Relaxed structures: Ima2 Ba2In2O5(100) on Pnnm RuSb2(010)

1 cell of Ba2In2O5(100) on 2 of RuSb2(010), with [001] along [100]; the film is strained by +4.8% and +0.0% in the plane and −2.4% along its normal. The learned potential PET-MAD placed the film on the substrate, for up to three pairs of terminations. DFT then relaxed up to 6 Å on each side of the interface, with the rest of the substrate held and the rest of the film rigid, and the same atoms of each slab alone.

The interface (12 Ba, 12 In, 30 O, 14 Ru and 28 Sb atoms), relaxed in r2SCAN+rVV10:
96
Lattice="0 5.9599 0 -6.4025 0 0 0 0 61.44" pbc="T T F"
Sb -4.803 4.1 6.579
Sb -1.602 4.1 6.579
Ru -6.401 5.875 7.717
Ru -3.2 5.875 7.717
Sb -4.799 1.877 8.494
Sb -1.598 1.877 8.494
Sb -3.203 4.862 10.021
Sb -0.002 4.862 10.021
Ru -4.805 2.97 10.936
Ru -1.604 2.97 10.936
Sb -3.201 1.085 11.888
Sb 0 1.085 11.888
Sb -4.802 4.065 13.34
Sb -1.601 4.065 13.34
Ru -3.201 0 14.288
Ru 0 0 14.288
Sb -4.802 1.895 15.236
Sb -1.601 1.895 15.236
Sb -3.201 4.875 16.688
Sb 0 4.875 16.688
Ru -4.802 2.98 17.636
Ru -1.601 2.98 17.636
Sb -3.201 1.085 18.584
Sb 0 1.085 18.584
Sb -4.802 4.065 20.037
Sb -1.601 4.065 20.037
Ru -3.201 0 20.985
Ru 0 0 20.985
Sb -4.802 1.895 21.933
Sb -1.601 1.895 21.933
Sb -3.201 4.875 23.385
Sb 0 4.875 23.385
Ru -4.798 2.991 24.344
Ru -1.6 2.995 24.339
Sb -6.397 1.096 25.267
Sb -3.201 1.095 25.276
Sb -4.793 4.144 26.698
Sb -1.605 4.178 26.675
Ru -6.378 0.018 27.731
Ru -3.222 0.046 27.673
Sb -1.623 1.9 28.393
Sb -4.778 1.909 28.483
In -0.043 4.47 29.869
O -1.546 2.81 30.148
O -4.899 2.869 30.229
O -0.4 4.865 31.84
Ba -3.149 4.321 31.887
Ba -0.031 1.554 32.038
O -4.732 0.062 33.675
O -4.772 3.032 33.69
O -1.677 3.009 33.859
In -0.027 4.555 33.892
In -3.209 1.515 34.059
O -1.607 0.091 34.15
Ba -6.305 1.573 35.669
Ba -3.376 4.547 35.665
O -3.636 1.417 36.131
O -6.065 4.419 36.125
O -0.934 0.797 37.971
In -2.809 1.73 37.971
O -2.355 3.777 37.971
In -0.483 4.708 37.971
O -3.636 1.415 39.81
O -6.062 4.414 39.813
Ba -6.304 1.572 40.271
Ba -3.378 4.553 40.278
O -1.611 0.077 41.893
O -1.665 3.053 41.885
In -3.241 1.548 42.045
In -0.04 4.525 42.045
O -4.865 0.071 42.204
O -4.813 3.057 42.199
Ba -0.175 1.567 43.814
Ba -3.104 4.553 43.819
O -2.864 1.439 44.275
O -0.434 4.397 44.28
O -5.556 0.797 46.121
In -3.684 1.728 46.12
O -4.136 3.777 46.12
In -6.01 4.71 46.121
O -2.861 1.434 47.963
O -0.435 4.395 47.96
Ba -0.177 1.573 48.427
Ba -3.103 4.552 48.42
O -4.874 0.034 49.997
O -4.85 3.062 50.071
In -0.026 4.528 50.079
O -1.524 0.066 50.347
In -3.163 1.556 50.257
O -1.589 3.086 50.398
Ba -6.08 1.538 51.956
Ba -3.405 4.609 52.084
O -3.596 1.379 52.268
O -5.928 4.553 52.77
In -0.805 4.506 54.2
O -2.552 4.452 54.85

The strained slab of Ima2 Ba2In2O5(100) alone (12 Ba, 12 In and 30 O atoms), relaxed in r2SCAN+rVV10:
54
Lattice="0 5.9599 0 -6.4025 0 0 0 0 38.4" pbc="T T F"
In -0.199 3.831 6.795
O -4.843 3.016 7.032
O -1.75 2.671 7.183
Ba -3.249 4.28 8.499
O -0.385 4.987 8.505
Ba -0.01 1.482 8.801
O -4.74 0.083 10.492
O -4.781 3.045 10.476
In -0.049 4.555 10.583
O -1.664 3.022 10.673
In -3.198 1.533 10.8
O -1.585 0.116 10.925
Ba -6.301 1.592 12.406
Ba -3.372 4.566 12.401
O -3.632 1.435 12.867
O -6.061 4.437 12.862
O -0.931 0.815 14.707
In -2.805 1.749 14.707
O -2.351 3.795 14.708
In -0.479 4.726 14.707
O -3.633 1.433 16.547
O -6.058 4.433 16.549
Ba -6.3 1.59 17.007
Ba -3.374 4.571 17.014
O -1.607 0.096 18.629
O -1.661 3.071 18.621
In -3.237 1.566 18.781
In -0.036 4.543 18.782
O -4.861 0.089 18.941
O -4.809 3.075 18.935
Ba -0.171 1.586 20.55
Ba -3.1 4.572 20.555
O -2.86 1.457 21.011
O -0.431 4.415 21.017
O -5.553 0.815 22.857
In -3.68 1.746 22.856
O -4.132 3.795 22.857
In -6.006 4.729 22.857
O -2.857 1.453 24.699
O -0.431 4.413 24.696
Ba -0.173 1.591 25.163
Ba -3.099 4.57 25.157
O -4.87 0.052 26.733
O -4.846 3.08 26.807
In -0.022 4.546 26.815
In -3.159 1.574 26.993
O -1.521 0.084 27.083
O -1.585 3.105 27.134
Ba -6.076 1.556 28.692
Ba -3.401 4.627 28.821
O -3.592 1.398 29.004
O -5.924 4.572 29.506
In -0.801 4.524 30.936
O -2.548 4.47 31.586
